Relaxed surfaces of NaSr4B3N6 (Im-3m)

Miller indices refer to the conventional cell with roughly a = 7.5 Å. A slab's termination, or an adsorbate's site, needn't be the most stable one. Unless it was free, the lattice is the bulk crystal's, which may come from another functional.

A (100) slab with Sr2 beyond the crystal's formula (B9N18Na3Sr14), relaxed in r2SCAN+rVV10:
44
Lattice="7.5069 0 0 0 7.5069 0 0 0 26.6603" pbc="T T F"
Sr 5.437 5.437 7.668
Sr 5.667 1.664 7.875
Sr 1.664 5.667 7.875
N 7.121 7.121 8.249
N 6.06 3.651 9.436
N 3.651 6.06 9.436
Na 3.597 3.597 9.601
B 7.398 3.772 9.573
B 7.346 7.346 9.557
B 3.772 7.398 9.573
N 3.941 1.202 9.737
N 1.202 3.941 9.737
N 0.016 0.016 10.869
Sr 1.847 1.847 11.343
Sr 5.621 5.621 11.436
Sr 5.636 1.882 11.514
Sr 1.882 5.636 11.514
N 3.756 3.756 11.99
Na 0 0 13.33
N 2.414 0.039 13.341
B 3.753 0 13.33
N 0.039 2.414 13.341
B 0 3.753 13.33
B 3.753 3.753 13.33
N 7.468 5.093 13.319
N 5.093 7.468 13.319
N 3.751 3.751 14.671
Sr 5.625 1.87 15.147
Sr 1.87 5.625 15.147
Sr 1.886 1.886 15.225
Sr 5.66 5.66 15.317
N 7.491 7.491 15.791
N 6.304 3.566 16.923
N 3.566 6.304 16.923
B 3.735 0.109 17.087
B 0.161 0.161 17.104
B 0.109 3.735 17.087
Na 3.91 3.91 17.059
N 3.856 1.447 17.224
N 1.447 3.856 17.224
N 0.386 0.386 18.411
Sr 5.843 1.84 18.785
Sr 1.84 5.843 18.785
Sr 2.07 2.07 18.992

A (100) slab with B6N12Sr14 beyond the crystal's formula (B18N36Na4Sr30, net moment 5.8 μB), relaxed in r2SCAN+rVV10:
88
Lattice="10.6163 0 0 0 10.6163 0 0 0 26.6603" pbc="T T F"
Sr 0.023 2.446 7.744
Sr 2.578 5.308 7.655
Sr 0.023 8.171 7.744
Sr 7.702 0 7.827
Sr 7.81 5.308 7.767
Sr 5.046 2.49 7.947
Sr 5.046 8.126 7.947
N 5.155 5.308 8.142
N 10.125 0 8.204
N 1.54 3.668 9.399
N 1.54 6.949 9.399
B 10.406 0 9.522
N 6.964 1.767 9.512
B 7.933 2.694 9.496
N 8.899 3.626 9.504
B 5.259 5.308 9.497
N 8.899 6.99 9.504
B 7.933 7.922 9.496
N 6.964 8.849 9.512
B 2.552 2.811 9.602
Na 10.534 5.308 9.642
B 2.552 7.806 9.602
N 3.582 2.011 9.842
N 3.582 8.605 9.842
N 0.02 0 10.838
N 5.373 5.308 10.826
Sr 2.772 0 11.215
Sr 2.698 5.308 11.414
Sr 7.881 0 11.461
Sr 0.005 2.627 11.471
Sr 5.357 2.598 11.504
Sr 7.959 5.308 11.5
Sr 0.005 7.989 11.471
Sr 5.357 8.018 11.504
N 5.334 0 11.994
N 0.026 5.308 11.991
Na 0 0 13.33
B 5.308 0 13.33
N 8.916 1.72 13.301
B 2.64 2.674 13.316
B 7.976 2.674 13.344
N 3.576 3.636 13.294
B 0 5.308 13.33
Na 5.308 5.308 13.33
N 3.576 6.98 13.294
B 2.64 7.943 13.316
B 7.976 7.943 13.344
N 8.916 8.896 13.301
N 1.701 1.72 13.359
N 7.041 3.636 13.366
N 7.041 6.98 13.366
N 1.701 8.896 13.359
N 5.282 0 14.667
N 10.591 5.308 14.669
Sr 2.736 0 15.199
Sr 5.259 2.598 15.156
Sr 10.611 2.627 15.19
Sr 2.657 5.308 15.16
Sr 7.919 5.308 15.247
Sr 5.259 8.018 15.156
Sr 10.611 7.989 15.19
Sr 7.844 0 15.445
N 10.596 0 15.822
N 5.243 5.308 15.834
N 7.034 2.011 16.818
N 7.034 8.605 16.818
Na 0.082 5.308 17.018
B 0.211 0 17.138
N 3.653 1.767 17.148
B 8.065 2.811 17.058
B 8.065 7.806 17.058
N 3.653 8.849 17.148
B 2.683 2.694 17.164
N 1.718 3.626 17.156
B 5.357 5.308 17.164
N 1.718 6.99 17.156
B 2.683 7.922 17.164
N 9.076 3.668 17.261
N 9.076 6.949 17.261
N 0.491 0 18.456
N 5.461 5.308 18.518
Sr 5.571 2.49 18.713
Sr 5.571 8.126 18.713
Sr 2.915 0 18.833
Sr 10.593 2.446 18.917
Sr 2.806 5.308 18.893
Sr 10.593 8.171 18.917
Sr 8.039 5.308 19.005

A (100) slab with B6N12Sr12 beyond the crystal's formula (B18N36Na4Sr28, net moment 2 μB), relaxed in r2SCAN+rVV10:
86
Lattice="10.6163 0 0 0 10.6163 0 0 0 26.6603" pbc="T T F"
Sr 10.409 2.48 7.45
Sr 2.828 5.515 7.45
Sr 7.623 5.38 7.808
Sr 10.545 8.301 7.808
Sr 7.484 0.352 8.04
Sr 4.957 8.441 8.04
N 9.946 0.124 8.188
N 5.185 5.978 8.188
N 1.649 3.659 8.314
N 8.962 3.733 9.247
N 1.576 6.963 9.247
B 2.234 3.074 9.37
N 8.839 7.085 9.422
B 10.28 0.086 9.498
Na 0.004 5.304 9.488
B 5.223 5.645 9.498
B 7.887 8.038 9.471
N 6.937 8.988 9.504
B 8.05 2.804 9.579
B 2.504 7.875 9.579
N 7.165 1.867 9.902
N 3.441 8.759 9.902
N 2.697 2.611 10.531
N 5.311 5.357 10.799
N 10.567 10.614 10.799
Sr 2.625 0.122 11.296
Sr 5.187 2.684 11.296
Sr 0.087 2.579 11.482
Sr 2.73 5.221 11.482
Sr 7.931 5.302 11.452
Sr 0.006 7.994 11.452
Sr 7.835 0.054 11.579
Sr 5.254 8.089 11.579
N 5.168 0.14 12.006
N 0.048 5.26 11.982
N 7.045 6.982 13.21
B 7.989 7.935 13.239
N 8.942 8.88 13.21
Na 0 0 13.33
B 5.308 0 13.33
B 7.993 2.684 13.33
N 7.045 3.636 13.305
B 0 5.308 13.33
Na 5.308 5.308 13.33
B 2.624 7.932 13.33
N 1.672 8.879 13.305
N 8.944 1.737 13.356
B 2.627 2.681 13.421
N 3.571 6.98 13.356
N 1.674 1.737 13.451
N 3.572 3.634 13.451
N 10.568 5.356 14.678
N 5.448 10.476 14.654
Sr 5.363 2.527 15.081
Sr 2.781 10.562 15.081
Sr 10.61 2.623 15.208
Sr 2.685 5.314 15.208
Sr 7.887 5.395 15.179
Sr 10.53 8.038 15.179
Sr 5.43 7.933 15.365
Sr 7.992 10.495 15.365
N 0.049 0.003 15.861
N 5.306 5.259 15.861
N 7.919 8.006 16.129
N 7.175 1.857 16.758
N 3.451 8.749 16.758
B 8.112 2.742 17.082
B 2.567 7.812 17.082
N 3.68 1.628 17.157
B 2.73 2.578 17.19
N 1.777 3.531 17.238
B 5.394 4.972 17.162
Na 10.613 5.312 17.172
B 0.336 10.531 17.162
B 8.382 7.543 17.29
N 9.041 3.654 17.414
N 1.655 6.884 17.414
N 8.967 6.958 18.346
N 5.432 4.638 18.473
N 0.67 10.493 18.473
Sr 5.66 2.176 18.62
Sr 3.133 10.265 18.62
Sr 0.072 2.315 18.852
Sr 2.993 5.236 18.852
Sr 7.789 5.101 19.21
Sr 0.207 8.136 19.21

A (100) slab with Na2 beyond the crystal's formula (B9N18Na5Sr12, net moment 1.9 μB), relaxed in r2SCAN+rVV10:
44
Lattice="7.5069 0 0 0 7.5069 0 0 0 30.4137" pbc="T T F"
Sr 1.9 1.849 9.7
Sr 1.9 5.658 9.7
Na 5.552 0 9.807
N 0.371 0 10.081
N 1.454 3.753 11.174
B 0.154 0 11.411
N 3.66 1.339 11.429
Na 4.027 3.753 11.439
N 3.66 6.168 11.429
B 3.637 0 11.465
B 0.125 3.753 11.475
N 6.378 3.753 11.877
N 7.471 0 12.733
Sr 1.84 1.907 13.346
Sr 5.624 1.856 13.313
Sr 1.84 5.6 13.346
Sr 5.624 5.651 13.313
N 3.687 3.753 13.867
N 2.415 0 15.121
Na 0 0 15.207
B 3.753 0 15.207
N 0 2.412 15.207
B 0 3.753 15.207
B 3.753 3.753 15.207
N 0 5.095 15.207
N 5.091 0 15.293
N 3.819 3.753 16.547
Sr 1.883 1.856 17.1
Sr 5.667 1.907 17.068
Sr 5.667 5.6 17.068
Sr 1.883 5.651 17.1
N 0.035 0 17.681
N 1.129 3.753 18.537
B 3.869 0 18.949
B 7.382 3.753 18.939
B 7.353 0 19.003
N 3.847 1.339 18.985
Na 3.48 3.753 18.975
N 3.847 6.168 18.985
N 6.053 3.753 19.24
N 7.136 0 20.333
Na 1.955 0 20.606
Sr 5.607 1.849 20.714
Sr 5.607 5.658 20.714

A (100) slab with Sr2 beyond the crystal's formula (B18N36Na6Sr26), relaxed in r2SCAN+rVV10:
86
Lattice="10.6163 0 0 0 10.6163 0 0 0 26.6603" pbc="T T F"
Sr 7.951 10.526 7.746
Sr 10.477 2.654 7.835
Sr 2.334 5.548 7.835
Sr 5.25 2.927 7.941
Sr 5.212 7.866 7.905
N 4.733 5.41 8.204
N 10.189 0.371 8.263
N 1.597 3.68 9.312
N 6.884 8.961 9.327
N 6.928 1.705 9.373
B 10.453 0.135 9.55
B 7.933 2.598 9.517
B 2.614 2.806 9.487
B 5.045 5.359 9.521
Na 5.157 0.052 9.618
Na 10.343 5.475 9.643
B 7.831 8.031 9.628
N 3.654 1.995 9.692
N 8.937 3.462 9.673
N 1.721 6.955 9.695
B 2.672 7.899 9.652
N 3.692 8.767 9.65
N 8.719 7.148 10.024
N 5.308 5.28 10.824
N 0.016 10.605 10.875
Sr 2.599 0.012 11.301
Sr 7.909 5.262 11.41
Sr 0.001 8.003 11.391
Sr 10.602 2.646 11.505
Sr 5.317 2.651 11.539
Sr 2.616 5.288 11.492
Sr 5.347 7.955 11.485
Sr 7.99 10.59 11.474
N 5.337 0.002 11.989
N 0.001 5.244 11.992
Na 0 0 13.33
B 5.308 0 13.33
N 1.74 1.683 13.29
N 8.875 1.677 13.312
B 2.668 2.65 13.311
N 3.61 3.605 13.311
B 0 5.308 13.33
Na 5.308 5.308 13.33
N 3.613 7.02 13.274
N 7.007 7.011 13.349
B 2.675 7.979 13.304
B 7.949 7.967 13.35
N 1.742 8.939 13.348
B 7.941 2.637 13.356
N 7.003 3.596 13.386
N 8.876 8.934 13.37
N 10.615 5.372 14.668
N 5.279 10.614 14.671
Sr 5.299 7.965 15.121
Sr 2.626 0.027 15.186
Sr 5.269 2.661 15.176
Sr 8.001 5.329 15.168
Sr 0.015 7.97 15.155
Sr 10.615 2.613 15.269
Sr 2.707 5.354 15.251
Sr 8.018 10.604 15.359
N 10.6 0.011 15.785
N 5.309 5.337 15.836
N 1.897 3.468 16.636
N 6.925 1.849 17.01
B 2.786 2.585 17.033
B 7.945 2.718 17.008
N 8.895 3.661 16.965
Na 0.273 5.142 17.018
N 1.68 7.154 16.987
N 6.962 8.621 16.968
Na 5.459 10.564 17.042
B 5.571 5.257 17.139
B 2.683 8.018 17.143
B 0.163 10.481 17.111
B 8.002 7.81 17.174
N 3.733 1.655 17.333
N 9.019 6.937 17.348
N 3.688 8.911 17.288
N 0.428 10.245 18.397
N 5.883 5.206 18.457
Sr 5.366 7.69 18.719
Sr 5.405 2.75 18.755
Sr 8.282 5.069 18.825
Sr 0.139 7.962 18.825
Sr 2.666 0.091 18.914

A (100) slab with Sr2 beyond the crystal's formula (B18N36Na6Sr26, net moment 3.9 μB), relaxed in r2SCAN+rVV10:
86
Lattice="10.6163 0 0 0 10.6163 0 0 0 26.6603" pbc="T T F"
Sr 2.326 5.527 7.846
Sr 7.954 10.51 7.763
Sr 10.526 2.672 7.86
Sr 5.179 2.875 7.91
Sr 5.24 7.845 7.933
N 10.202 0.372 8.246
N 4.75 5.369 8.185
N 6.914 1.725 9.31
N 1.605 3.681 9.405
N 6.893 8.972 9.37
B 10.453 0.143 9.536
B 7.925 2.608 9.484
B 2.615 2.797 9.53
B 5.049 5.335 9.506
Na 5.164 0.043 9.62
Na 10.347 5.474 9.638
B 7.838 8.031 9.643
N 3.704 8.76 9.648
N 3.65 1.965 9.68
N 8.935 3.457 9.677
N 1.721 6.962 9.704
B 2.678 7.897 9.654
N 8.725 7.133 10.001
N 5.297 5.29 10.815
N 0.007 0.001 10.865
Sr 2.592 0.007 11.294
Sr 7.906 5.262 11.398
Sr 10.609 8.008 11.377
Sr 5.309 2.662 11.522
Sr 10.601 2.659 11.518
Sr 2.604 5.304 11.506
Sr 5.345 7.962 11.5
Sr 7.992 10.604 11.483
N 5.339 0.02 11.989
N 10.598 5.262 11.992
Na 0 0 13.33
B 5.308 0 13.33
N 1.746 1.676 13.298
N 8.878 1.679 13.329
B 2.67 2.646 13.311
N 3.608 3.606 13.306
B 0 5.308 13.33
Na 5.308 5.308 13.33
N 3.62 7.028 13.296
B 2.677 7.982 13.308
B 7.947 7.97 13.349
N 1.738 8.937 13.332
B 7.939 2.634 13.353
N 6.996 3.588 13.364
N 7.009 7.01 13.355
N 8.87 8.941 13.363
N 0.018 5.354 14.668
N 5.278 10.596 14.671
Sr 0.016 7.958 15.143
Sr 5.307 7.954 15.138
Sr 2.625 0.012 15.177
Sr 5.271 2.654 15.16
Sr 8.012 5.312 15.154
Sr 0.008 2.608 15.283
Sr 2.711 5.354 15.262
Sr 8.024 10.609 15.366
N 5.32 5.326 15.845
N 10.609 10.615 15.795
N 1.891 3.484 16.66
N 6.912 1.857 17.012
B 2.779 2.585 17.017
B 7.938 2.72 17.006
N 8.895 3.654 16.956
Na 0.27 5.142 17.023
N 1.682 7.159 16.983
N 6.967 8.651 16.98
Na 5.452 10.573 17.04
B 8.001 7.82 17.13
B 0.163 10.473 17.124
B 5.568 5.281 17.154
B 2.691 8.008 17.176
N 3.723 1.645 17.29
N 9.012 6.935 17.255
N 3.702 8.892 17.351
N 0.415 10.244 18.414
N 5.866 5.247 18.475
Sr 5.376 2.771 18.727
Sr 5.437 7.742 18.75
Sr 8.29 5.089 18.815
Sr 0.091 7.944 18.801
Sr 2.663 0.106 18.898

A (100) slab with B2N4Sr4 beyond the crystal's formula (B20N40Na6Sr28, net moment 2 μB), relaxed in r2SCAN+rVV10:
94
Lattice="10.6163 0 0 0 10.6163 0 0 0 33.0931" pbc="T T F"
N 1.132 9.484 9.707
B 0.185 10.431 9.709
N 9.859 0.757 9.887
Sr 7.897 0.009 11.004
Sr 10.607 2.719 11.004
Sr 5.094 2.861 11.051
Sr 7.755 5.522 11.051
Sr 0.36 7.72 11.122
Sr 2.896 10.257 11.122
N 5.366 0.487 11.374
N 10.129 5.251 11.374
N 1.705 1.647 12.619
N 6.916 3.7 12.612
N 8.969 8.911 12.619
Na 10.608 0.008 12.715
B 5.348 0.246 12.698
B 7.867 2.75 12.716
B 10.371 5.269 12.698
N 8.811 1.805 12.837
B 2.66 2.581 12.779
B 8.035 7.956 12.779
Na 5.154 5.462 12.857
N 3.637 3.475 12.952
N 7.141 6.98 12.952
B 2.626 7.99 13.027
N 1.673 8.943 12.967
N 3.555 7.061 13.068
N 5.309 0.038 14.023
N 10.578 5.308 14.023
Sr 2.6 5.29 14.561
Sr 5.326 8.017 14.561
Sr 2.636 0.035 14.707
Sr 7.943 0.03 14.666
Sr 5.309 2.686 14.747
Sr 10.586 2.673 14.666
Sr 7.93 5.307 14.747
Sr 10.581 7.98 14.707
N 10.561 0.056 15.207
N 5.32 5.296 15.209
B 0 0 16.547
Na 5.308 0 16.547
N 7.041 1.679 16.549
B 2.648 2.648 16.547
N 1.695 3.59 16.513
N 8.937 3.576 16.549
Na 0 5.308 16.547
B 5.308 5.308 16.547
N 1.679 7.041 16.544
B 2.634 7.983 16.529
B 7.968 7.968 16.547
N 3.576 8.937 16.544
N 7.026 8.921 16.513
N 3.59 1.695 16.58
B 7.983 2.634 16.564
N 8.921 7.026 16.58
N 5.296 5.32 17.885
N 0.056 10.561 17.886
Sr 2.686 5.309 18.346
Sr 5.307 7.93 18.346
Sr 0.035 2.636 18.386
Sr 0.03 7.943 18.427
Sr 2.673 10.586 18.427
Sr 7.98 10.581 18.386
Sr 5.29 2.6 18.532
Sr 8.017 5.326 18.532
N 0.038 5.309 19.07
N 5.308 10.578 19.07
N 7.061 3.555 20.025
N 8.943 1.673 20.126
B 7.99 2.626 20.066
N 3.475 3.637 20.142
N 6.98 7.141 20.142
Na 5.462 5.154 20.236
B 2.581 2.66 20.314
B 7.956 8.035 20.314
N 1.805 8.811 20.256
B 0.246 5.348 20.395
B 2.75 7.867 20.377
B 5.269 10.371 20.395
Na 0.008 10.608 20.378
N 1.647 1.705 20.474
N 3.7 6.916 20.481
N 8.911 8.969 20.474
N 0.487 5.366 21.719
N 5.251 10.129 21.719
Sr 7.72 0.36 21.971
Sr 10.257 2.896 21.971
Sr 2.861 5.094 22.043
Sr 5.522 7.755 22.043
Sr 0.009 7.897 22.089
Sr 2.719 10.607 22.089
N 0.757 9.859 23.206
B 10.431 0.185 23.384
N 9.484 1.132 23.386
